Relaxed structures: amorphous Ge16As9Si7Se68

A learned potential made each cell by melting and quenching, and DFT then relaxed it at 0 K.

A cell of the glass, with its volume free (As8Ge16Se67Si7), relaxed in r2SCAN+rVV10:
98
Lattice="14.4269 0 0 0 14.4269 0 0 0 14.4269" pbc="T T T"
Si 10.87 10.143 0.131
Ge 2.641 11.99 0.137
Si 10.383 13.548 0.222
Se 13.118 9.923 0.291
Se 6.374 6.484 0.625
Se 1.166 13.802 0.584
Se 4.707 13.067 0.683
Se 7.015 2.121 0.856
Ge 3.235 0.42 1.117
Se 9.776 8.346 1.08
Se 10.707 1.117 1.319
Se 2.148 9.997 1.336
As 12.799 4.173 1.394
Se 10.536 11.825 1.697
Se 0.22 2.985 2.416
Se 2.629 5.695 2.638
Se 13.254 6.224 2.662
Ge 6.619 6.378 3.209
Se 5.144 8.297 3.215
Se 3.225 1.169 3.394
Si 0.593 5.022 3.449
Ge 2.315 10.695 3.579
Se 5.992 4.245 3.72
Se 4.43 11.699 3.966
Se 8.714 6.708 4.056
Ge 8.588 4.137 4.155
Si 3.368 7.227 4.176
Se 6.324 0.966 4.307
Se 11.943 14.017 4.348
Se 0.924 12.441 4.421
Ge 3.028 13.529 4.585
Se 8.628 0.662 4.761
Se 11.726 3.091 4.792
Se 1.802 8.758 4.868
Se 12.279 10.379 5.045
Se 10.85 12.184 5.361
Se 0.676 4.977 5.725
Se 4.075 6.101 6.038
Ge 12.133 1.164 6.137
Se 11.654 6.774 6.113
Ge 12.772 4.688 6.215
Ge 5.856 0.007 6.434
Se 6.853 12.284 6.458
Se 8.538 4.188 6.666
Se 3.501 14.312 6.801
Se 14.34 1.014 6.929
Ge 8.707 1.866 6.851
Se 5.825 9.153 7.028
Se 13.51 10.148 7.021
As 4.754 11.3 7.138
As 3.831 7.93 7.609
Se 9.52 10.055 7.702
Se 10.579 0.773 7.884
Se 8.709 7.851 8.032
Se 6.807 1.278 8.182
Se 3.168 3.46 8.19
As 10.613 6.457 8.275
Se 12.478 3.983 8.451
Ge 11.715 9.853 8.599
As 14.357 2.531 8.828
Se 0.879 6.647 9.309
As 4.983 6.662 9.395
Se 4.711 11.76 9.539
Ge 2.9 5.378 9.636
Se 12.244 11.877 9.731
Se 11.872 7.839 9.817
Se 3.804 1.948 9.861
Se 2.164 0.289 10.291
As 5.989 9.886 10.306
Se 8.699 13.09 10.31
Se 13.105 1.299 10.483
Se 4.28 8.32 10.988
Ge 10.613 12.164 11.419
Si 0.702 6.176 11.553
Se 0.444 11.278 11.719
Se 0.6 1.085 11.84
Se 2.487 4.776 11.89
Se 5.811 0.347 11.961
Se 9.384 1.768 12.02
Se 13.159 5.098 12.024
Se 6.219 3.941 12.086
Se 8.192 7.171 12.085
Si 8.06 14.358 12.091
Se 2.697 11.193 12.326
Se 6.115 11.219 12.366
As 13.705 9.243 12.455
Se 9.947 10.127 12.467
Se 11.878 13.474 12.931
Se 1.149 7.879 13.017
Si 5.735 2.129 13.419
Ge 7.669 5.267 13.409
Se 14.227 4.063 13.896
Se 8.222 13.24 14.068
Se 3.597 2.388 14.211
Ge 7.797 8.291 14.161
Se 5.948 9.791 14.171
Ge 9.195 2.28 14.317
Se 9.749 4.567 14.346

A cell of the glass, with its volume free (As10Ge16Se69Si7), relaxed in r2SCAN+rVV10:
102
Lattice="14.6976 0 0 0 14.6976 0 0 0 14.6976" pbc="T T T"
Se 4.099 14.352 0.142
As 2.493 9.906 0.203
As 7.751 9.928 0.2
Ge 11.92 5.315 0.3
Se 11.772 2.939 0.404
Se 9.451 2.81 0.757
Ge 5.804 12.898 0.831
Se 1.925 4.743 1
As 9.487 11.472 1.112
Se 11.056 9.658 1.412
Se 7.523 14.459 1.413
Se 0.898 8.56 1.495
Ge 2.624 6.943 1.553
Se 7 5.963 1.995
Se 13.041 6.305 2.161
Se 1.599 1.243 2.331
As 3.711 0.117 2.492
Se 0.031 12.31 2.488
Se 5.163 11.732 2.842
Ge 2.379 3.424 2.936
Se 2.924 12.586 3.028
Se 12.68 13.461 2.991
Se 8.434 11.314 3.306
Se 4.677 3.158 3.465
Ge 5.342 5.434 3.609
Ge 8.112 13.674 3.561
Se 10.068 0.304 3.832
Se 3.526 6.957 3.755
Se 10.009 4.167 3.894
Ge 8.373 5.913 3.948
Ge 11.505 6.008 3.947
Se 9.863 7.719 4.226
Se 12.825 10.109 4.563
Si 0.04 11.316 4.572
As 11.517 12.12 4.663
Se 0.921 3.797 4.761
As 0.382 6.151 4.835
Se 1.797 9.836 4.751
Se 6.329 13.815 5.108
Se 6.648 5.718 5.576
Se 12.911 5.679 5.811
As 10.274 1.159 6.138
Se 0.085 12.889 6.227
Se 4.936 9.097 6.309
Se 8.212 2.416 6.379
Ge 3.007 10.439 6.725
Se 3.529 12.755 6.732
Se 12.451 12.96 6.724
Ge 7.327 0.284 6.916
Se 1.54 6.414 6.95
Se 9.461 14.001 7.435
Se 8.491 8.907 7.467
Se 13.621 2.467 7.843
Se 13.053 8.856 7.785
Se 10.4 6.038 7.884
Ge 6.36 9.647 8.102
Ge 0.542 8.111 8.3
Se 5.701 0.541 8.643
Se 6.99 11.867 8.573
Se 8.424 6.882 8.737
Ge 4.915 12.989 8.672
Se 1.962 9.962 8.794
Se 2.577 3.309 8.922
Se 1.193 14.349 9.103
Se 11.731 2.717 9.187
As 13.556 5.604 9.23
As 11.853 7.378 9.306
Ge 0.663 1.934 9.372
Se 6.126 3.854 9.927
Se 3.974 7.45 9.989
Se 5.656 9.031 10.293
Se 13.982 11.392 10.348
Se 0.495 6.939 10.399
Se 3.933 12.255 10.707
Se 10.264 12.139 10.778
Se 12.316 4.419 10.89
As 10.14 14.573 10.891
Ge 5.014 5.625 11.087
Ge 2.452 14.072 11.08
Si 2.682 2.948 11.173
Se 12.505 0.033 11.374
Si 12.365 12.466 11.552
Se 3.955 1.108 11.678
Se 0.493 2.507 11.672
Se 9.375 3.28 11.692
Si 7.218 3.96 11.939
Si 0.182 11.535 12.443
Se 3.334 4.682 12.481
Se 6.867 6.169 12.473
Se 1.522 9.704 12.67
Se 9.083 9.397 12.941
Se 1.082 13.566 12.97
Se 13.312 6.027 13.181
Se 9.217 14.48 13.153
Se 12.779 8.354 13.3
Si 8.724 1.971 13.45
Se 6.503 2.538 13.593
Se 6.338 11.494 13.692
Se 12.906 11.636 13.652
Si 10.667 8.395 14.242
Se 9.811 6.298 14.644
Se 4.003 8.018 14.629

A cell of the glass, with its volume free (As8Ge16Se67Si7), relaxed in r2SCAN+rVV10:
98
Lattice="14.4234 0 0 0 14.4234 0 0 0 14.4234" pbc="T T T"
Se 11.016 0.077 0.066
Se 11.8 8.407 0.054
As 11.603 12.157 0.067
Se 8.249 5.655 0.235
Si 5.025 2.877 0.343
Se 5.089 12.457 0.307
Se 3.408 1.222 0.354
As 3.521 10.663 0.391
Se 0.987 13.134 0.406
Se 8.142 9.355 0.625
Si 1.825 2.656 1.132
As 11.347 6.454 1.444
Si 7.606 1.95 1.491
Se 9.67 2.943 1.611
Se 13.495 12.435 1.665
Se 2.74 4.643 1.847
Se 10.237 11.697 1.979
Se 13.558 5.711 2.111
Si 10.037 13.99 2.078
Se 7.387 6.048 2.381
Se 7.796 14.283 2.374
Se 5.879 3.013 2.484
Ge 8.587 8.088 2.593
Se 0.512 1.508 2.651
As 13.571 10.128 3.034
Se 10.845 7.83 3.342
Se 1.461 10.759 3.331
Se 6.79 11.115 3.384
Se 4.019 14.187 3.656
Si 10.081 2.427 3.832
Se 3.339 7.695 3.798
Se 11.202 0.426 3.854
Se 1.511 4.355 4.176
Ge 1.951 0.659 4.366
Se 7.78 9.242 4.491
Se 11.353 4.094 4.718
Se 12.417 11.436 4.717
Ge 1.825 9.062 4.943
Ge 3.095 5.72 5.141
Se 8.233 2.413 5.189
Se 14.044 8.107 5.184
As 4.041 12.353 5.27
Se 6.46 12.354 5.342
Se 5.22 4.648 5.444
Se 0.765 13.409 5.609
Se 8.598 6.426 6.005
Se 2.408 2.083 6.235
Ge 9.466 4.203 6.182
Ge 12.973 9.881 6.421
Se 5.513 8.405 6.749
Ge 6.369 6.208 6.816
Se 10.988 8.769 7.016
Se 2.391 9.948 7.077
As 9.839 10.871 7.103
Se 2.141 6.091 7.254
Ge 2.06 14.414 7.331
Se 13.728 3.092 7.525
Se 11.745 14.351 7.485
Se 4.079 13.161 7.564
Ge 3.472 7.941 7.831
Se 5.834 1.856 8.055
Se 13.763 11.088 8.323
Se 9.872 3.566 8.424
Ge 11.605 12.174 8.442
Ge 13.358 1.11 8.77
As 4.763 3.806 9.015
Se 8.567 10.11 8.965
Se 11.185 5.416 9.149
Se 6.419 5.557 9.077
Se 7.525 12.21 9.107
Se 0.949 0.017 9.434
Si 13.015 4.038 9.472
Se 0.541 5.018 10.19
Se 3.585 7.728 10.199
Ge 6.405 1.283 10.287
Se 8.762 0.931 10.513
Se 1.55 8.866 10.505
Se 12.504 2.171 10.729
Se 12.512 8.099 10.73
Se 11.053 12.369 10.781
Si 8.874 13.088 10.757
Se 4.927 13.978 11.025
Se 5.512 3.249 11.265
Ge 0.168 7.087 11.269
Se 5.076 10.429 11.398
Se 9.078 7.339 11.722
Ge 5.898 12.373 12.494
Ge 11.297 7.183 12.552
Se 8.235 12.433 12.853
Se 11.9 4.91 13.003
Se 4.482 9.13 13.27
Se 1.673 11.422 13.415
Se 0.883 6.939 13.505
As 7.452 7.59 13.501
Se 6.877 1.9 13.764
Se 0.344 2.961 13.833
Se 4.149 4.777 14.017
Ge 13.951 5.142 14.255

A cell of the glass, with its volume free (As10Ge16Se69Si7), relaxed in r2SCAN+rVV10:
102
Lattice="14.7727 0 0 0 14.7727 0 0 0 14.7727" pbc="T T T"
As 13.323 8.898 0.011
As 12.269 11.203 0.067
Ge 7.361 5.141 0.283
Se 4.965 5.073 0.378
Se 3.229 14.31 0.442
Se 0.625 10.033 0.589
Se 11.623 2.798 0.939
Se 0.647 6.223 1.04
Se 7.659 2.906 1.089
Se 9.476 14.349 1.109
Se 8.431 6.794 1.638
Se 6.286 12.467 1.596
Ge 1.616 8.253 1.807
Se 0.82 2.294 1.862
Se 12.19 8.161 2.03
Se 3.949 8.53 1.963
Si 1.841 0.288 2.124
Ge 9.698 3.358 2.19
Se 0.403 13.265 2.23
As 7.099 10.381 2.497
Ge 13.985 6.833 2.854
Se 13.184 14.385 2.851
Se 9.548 5.46 3.263
As 9.286 11.339 3.288
Se 10.087 1.794 3.901
Se 3.055 0.72 4.032
Si 1.596 2.469 4.023
Se 0.753 8.201 4.031
Se 13.172 5.021 4.088
Se 12.895 11.054 4.07
Se 2.406 4.577 4.406
Se 5.76 10.442 4.471
Se 8.482 13.176 4.589
As 12.382 13.299 4.81
Se 6.298 2.523 4.946
Se 9.554 9.568 4.892
Ge 0.29 4.598 5.512
Ge 8.554 2.309 5.599
Se 0.031 2.255 5.687
Si 11.64 10.025 5.695
Ge 6.811 12.093 5.831
Se 12.243 7.877 6.229
As 1.339 12.802 6.331
Se 5.182 13.736 6.431
Se 13.975 13.872 6.525
Se 0.829 10.505 6.649
Se 9.213 4.169 6.93
Se 9.167 0.599 7.126
Ge 5.545 3.054 7.143
Se 0.055 5.882 7.474
Se 3.35 2.218 7.635
Se 5.069 5.347 7.589
Se 11.671 11.311 7.61
Se 7.941 11.208 7.736
As 7.022 6.741 7.893
Si 10.034 2.432 8.188
Se 12.308 2.49 8.175
Ge 13.955 10.795 8.31
Se 5.281 8.421 8.372
Ge 11.86 7.948 8.598
Se 1.612 13.608 8.628
Se 5.483 13.633 8.731
Se 6.608 1.957 8.962
As 1.623 4.835 9.048
Si 6.306 10.345 9.05
Se 4.392 11.58 9.221
Se 11.401 5.781 9.438
Se 9.901 8.948 9.495
Se 0.673 2.654 9.584
Se 13.822 8.83 9.623
Ge 4.387 1.987 9.808
Se 0.359 12.097 9.927
Se 7.558 5.864 10.08
Se 12.731 14.413 10.317
Ge 11.869 1.853 10.419
Se 9.541 2.3 10.418
Si 9.602 6.86 10.403
Se 0.508 6.224 10.728
Se 3.9 0.096 11.129
Se 7.332 10.133 11.101
Se 3.98 3.67 11.445
As 5.767 8.398 11.713
Ge 0.096 3.012 11.853
Se 12.552 3.297 12.135
Se 9.705 13.515 12.051
Se 3.777 9.681 12.234
Si 11.991 13.542 12.293
Se 12.939 11.483 12.505
Ge 3.243 1.765 12.703
Se 0.969 5.039 12.685
Se 9.79 6.946 12.703
Se 3.022 7.582 12.977
Se 8.802 4.851 13.146
Se 0.942 1.278 13.193
Se 6.655 8.309 14.039
Se 6.711 12.213 14.084
Se 12.642 14.732 14.109
Ge 9.041 12.717 14.201
As 10.546 1.139 14.294
Se 9.953 10.528 14.595
Se 4.408 1.522 14.771
Ge 4.604 7.382 14.758

A cell of the glass, with its volume free (As8Ge16Se67Si7), relaxed in r2SCAN+rVV10:
98
Lattice="14.4294 0 0 0 14.4294 0 0 0 14.4294" pbc="T T T"
Ge 3.146 4.027 0.019
Se 5.334 3.187 0.11
Se 14.036 5.74 0.306
Se 9.552 4.255 0.719
Se 9.431 8.197 0.886
Se 1.785 2.321 1.005
Ge 10.363 12.399 1.04
Ge 7.941 14.192 1.143
Ge 14.189 3.547 1.178
Ge 1.414 6.941 1.281
Se 8.076 11.819 1.43
Se 10.202 0.268 1.63
Se 3.404 5.697 1.657
Se 12.118 11.198 2.093
Se 6.429 1.139 2.282
Se 2.716 11.33 2.543
Si 9.136 4.687 2.932
Se 7.189 5.873 2.998
Si 8.833 7.49 2.977
Se 0.61 8.015 3.244
Se 4.955 11.634 3.181
Se 13.207 3.925 3.309
Se 4.563 8.23 3.337
Se 14.081 0.163 3.471
As 3.714 2.262 3.738
Se 10.592 6.271 3.771
Ge 2.526 9.327 3.808
Se 8.169 9.294 4.131
Se 2.922 14.41 4.063
Se 9.393 2.924 4.339
Ge 7.396 1.611 4.394
Ge 14.397 2.312 4.543
As 5.092 13.622 4.571
Se 4.247 6.642 5.018
Se 2.051 3.35 5.12
Se 8.299 14.042 5.259
Se 5.471 2.509 5.51
Ge 13.492 14.034 5.692
Se 11.81 12.423 6.117
Se 2.484 9.762 6.17
Ge 7.931 8.377 6.358
Se 13.188 1.786 6.546
Se 13.226 5.502 6.464
Ge 4.265 8.279 6.72
Se 7.38 6.122 6.82
Se 0.862 12.834 6.881
Se 4.885 13.018 6.952
As 10.837 5.298 7.078
Se 6.134 9.754 7.065
Se 10.091 8.913 7.209
Ge 7.059 14.011 7.324
Ge 13.34 11.534 7.728
Se 13.65 9.207 7.751
Se 3.17 1.075 8.142
Se 6.98 1.707 8.209
Se 8.499 12.475 8.481
Se 14.094 5.888 8.593
Se 10.516 7.092 8.631
Se 3.93 6.96 8.659
Se 2.394 3.22 8.839
Se 9.994 14.274 8.801
Ge 6.288 6.616 8.896
Se 10.936 3.864 8.972
As 1.226 14.349 8.951
As 13.346 3.736 9.376
As 4.103 11.424 9.949
Se 12.711 11.825 9.959
As 13.023 9.368 10.089
Se 8.807 1.269 10.203
Se 6.678 4.772 10.313
Se 7.204 8.302 10.285
Se 2.011 12.62 10.376
Se 5.901 12.787 10.848
Se 0.862 8.973 10.859
Se 12.378 0.86 11.103
Se 4.813 1.636 11.09
Ge 2.779 2.848 11.175
Si 7.575 6.454 11.595
Se 13.428 4.499 11.652
Se 1.179 1.257 11.989
Se 3.79 10.5 12.148
Se 10.313 1.014 12.237
Se 9.786 6.216 12.161
Si 13.597 2.335 12.324
Se 2.662 4.928 12.308
Si 0.519 9.388 13.077
As 5.37 12.124 13.098
Se 11.034 11.988 13.228
Se 7.41 0.241 13.268
Ge 5.162 1.131 13.364
Se 6.624 6.479 13.671
Se 12.861 8.677 13.693
Se 0.354 11.593 13.711
Se 2.32 8.356 14.047
Se 3.779 13.779 14.054
Si 8.833 6.253 14.231
Si 12.698 10.882 14.313
Se 12.686 2.181 14.423

A cell of the glass, with its volume free (As10Ge16Se69Si7), relaxed in r2SCAN+rVV10:
102
Lattice="14.6349 0 0 0 14.6349 0 0 0 14.6349" pbc="T T T"
Ge 11.046 8.571 0.239
Ge 0.265 9.019 0.757
Si 5.769 1.01 0.912
As 7.274 4.215 0.971
Se 4.071 2.555 1.092
Se 1.32 10.936 1.644
Se 3.656 6.755 1.714
Se 11.338 1.661 1.847
Ge 1.447 5.851 1.831
Se 8.497 13.273 1.751
Se 7.563 1.995 1.959
Se 11.847 12.353 1.958
Se 9.26 5.058 2.102
As 9.703 11.173 2.242
Se 4.989 13.934 2.218
Se 7.227 8.512 2.261
Se 14.528 7.499 2.56
Se 11.074 8.164 2.601
Ge 10.51 14.181 2.618
As 0.102 2.593 2.813
Ge 3.609 1.124 2.934
Si 9.012 7.202 2.877
Se 1.346 0.548 3.29
Se 1.851 4.134 3.441
Se 4.413 9.965 3.783
Ge 11.371 2.078 4.215
As 6.336 8.638 4.533
Se 5.368 6.377 4.712
Se 10.384 0.051 4.949
Se 4.767 1.928 4.853
Se 13.574 2.662 4.936
Se 9.647 11.517 5.016
Se 11.966 11.16 5.123
Se 3.043 12.964 5.146
Se 9.113 7.261 5.173
Se 8.084 3.429 5.416
Se 10.409 3.912 5.409
Se 6.733 12.558 5.374
Si 4.73 11.438 5.494
Ge 7.4 5.697 5.704
Se 1.349 6.529 5.716
Se 0.905 10.143 5.714
Ge 3.864 0.268 6.298
Se 12.673 7.751 6.332
Se 13.821 13.659 6.414
Si 0.22 8.221 6.734
Ge 11.856 9.852 7.09
Se 2.105 1.604 7.156
Ge 0.147 11.704 7.339
Se 4.488 10.246 7.449
Si 6.779 12.948 7.624
Se 12.836 4.826 7.808
Si 1.574 5.931 7.906
Se 7.107 6.203 8.025
Se 9.684 9.56 8.01
Ge 0.663 14.573 8.048
Se 5.357 0.038 8.123
Se 3.711 5.202 8.223
Se 8.844 13.511 8.442
Se 0.343 4.069 8.45
As 9.439 6.035 8.483
Se 6.325 11.011 8.745
Se 13.274 10.66 8.843
Se 1.81 12.608 8.754
Se 0.917 7.879 8.904
Se 11.997 1.156 8.951
Se 9.394 3.693 9.121
Ge 11.741 3.48 9.413
Se 14.024 0.593 9.99
Ge 10.447 9.484 10.277
Si 3.792 5.197 10.521
Se 12.348 8.017 10.532
As 7.808 13.873 10.608
As 2.476 2.122 10.714
Se 8.97 6.317 10.911
Se 3.265 14.485 10.878
Se 5.202 6.947 10.989
Se 10.852 11.658 11.177
Se 4.604 3.218 11.338
Se 9.302 0.963 11.354
Se 1.745 5.503 11.441
Se 8.582 8.587 11.483
Se 12.384 4.136 11.622
Ge 11.34 6.272 11.757
Se 8.671 11.997 11.942
Se 1.568 11.342 12.216
As 1.493 13.772 12.391
Se 1.216 2.182 12.814
Se 5.149 6.516 13.31
Se 6.266 0.39 13.415
Se 8.11 3.7 13.378
As 2.315 4.219 13.445
Se 1.432 8.212 13.467
As 8.513 1.312 13.652
Se 11.015 6.309 14.073
Ge 3.632 8.057 14.332
Se 12.964 9.837 14.294
Ge 2.606 11.455 14.339
Se 9.307 10.012 14.433
Se 4.648 10.192 14.41
Se 2.837 13.803 14.394
Se 0.325 4.883 14.628
